Relaxed surfaces of Mg2AlF7 (P-1)

Miller indices refer to the conventional cell with roughly a = 8.9 Å, b = 4.7 Å, c = 5.3 Å, alpha = 90.0°, beta = 94.2°, gamma = 74.8°. A slab's termination, or an adsorbate's site, needn't be the most stable one. Unless it was free, the lattice is the bulk crystal's, which may come from another functional.

A (01-1) slab (6 Al, 42 F and 12 Mg atoms), relaxed in r2SCAN:
60
Lattice="7.0623 0 0 1.2511 8.6805 0 0 0 25.2995" pbc="T T F"
F 3.186 5.323 7.072
F 2.119 7.671 7.715
F 7.801 5.585 8.19
F 6.324 1.684 8.339
Al 2.458 6.051 8.401
F 5.405 4.088 8.748
F 6.445 7.921 8.704
Mg 6.011 5.894 8.753
F 4.192 6.819 8.89
Mg 7.035 0.03 9.046
F 1.814 0.937 9.344
Mg 4.761 8.67 9.272
F 4.069 1.938 9.475
F 2.743 4.672 9.521
Al 5.813 2.684 9.718
Mg 2.27 2.869 9.827
F 7.478 3.221 9.986
F 1.841 7.056 10.073
F 6.185 6.022 10.647
F 6.279 1.05 10.682
F 5.207 3.348 11.243
F 5.064 8.344 11.18
F 2.403 2.405 11.743
F 3.884 6.221 11.821
F 1.432 4.797 12.137
Mg 2.022 6.644 12.063
Al 5.544 6.694 12.112
F 2.513 8.654 12.241
F 7.185 7.511 12.37
Mg 3.034 0.73 12.65
Mg 6.565 0.73 12.65
F 7.195 2.63 12.929
F 4.805 1.486 13.058
Al 1.774 3.447 13.188
Mg 5.296 3.496 13.236
F 5.886 5.344 13.163
F 3.435 3.92 13.479
F 4.915 7.736 13.556
F 2.254 1.797 14.12
F 2.111 6.793 14.056
F 6.851 0.41 14.618
F 1.134 4.118 14.652
F 5.477 3.084 15.226
F 6.902 6.919 15.313
Mg 5.048 7.272 15.472
Al 1.505 7.457 15.581
F 4.575 5.468 15.778
F 3.25 8.203 15.824
F 4.253 0.524 15.955
Mg 2.557 1.47 16.027
Mg 6.095 1.43 16.254
F 3.127 3.321 16.409
Mg 1.308 4.247 16.547
F 0.873 2.22 16.596
F 1.913 6.053 16.551
Al 4.86 4.09 16.898
F 8.057 8.457 16.961
F 6.579 4.556 17.109
F 5.199 2.469 17.584
F 4.132 4.818 18.227

A (100) slab (4 Al, 28 F and 8 Mg atoms), relaxed in r2SCAN with the first 16 atoms held:
40
Lattice="4.6549 0 0 -0.0524 5.3566 0 0 0 30.2623" pbc="T T F"
F 1.339 3.664 11.981
F 0.484 1.03 12.33
F 2.986 0.199 13.444
F 3.523 2.725 13.497
Mg 2.01 3.915 13.772
Al 4.339 1.229 13.872
F 1.069 2.231 14.609
F 0.487 5.052 14.576
F 3.593 1.241 15.653
F 2.742 3.903 15.717
Mg 2 2.237 16.402
Mg 4.301 4.915 16.402
F 1.259 0.57 17.086
F 0.407 3.232 17.151
F 2.931 2.242 18.194
F 3.461 4.777 18.227
F 1.291 1.419 7.178
F 0.607 4.081 7.195
Mg 4.563 2.503 7.95
Mg 1.966 5.217 7.938
F 3.663 0.833 8.513
F 2.876 3.501 8.628
F 0.747 2.463 9.74
F 1.24 5.005 9.766
Al 2.135 3.479 10.43
Mg 4.447 0.793 10.538
F 2.957 1.987 10.798
F 3.474 4.516 10.859
Al 4.313 3.245 18.945
Mg 1.981 0.556 19.005
F 0.483 1.753 19.313
F 1.009 4.279 19.369
F 3.537 3.429 20.497
F 2.667 0.786 20.77
F 0.908 2.217 22.26
F 0.636 5.086 22.269
Al 2.038 0.854 22.382
Mg 4.113 3.527 22.35
F 3.132 2.012 23.138
F 2.88 4.861 23.106
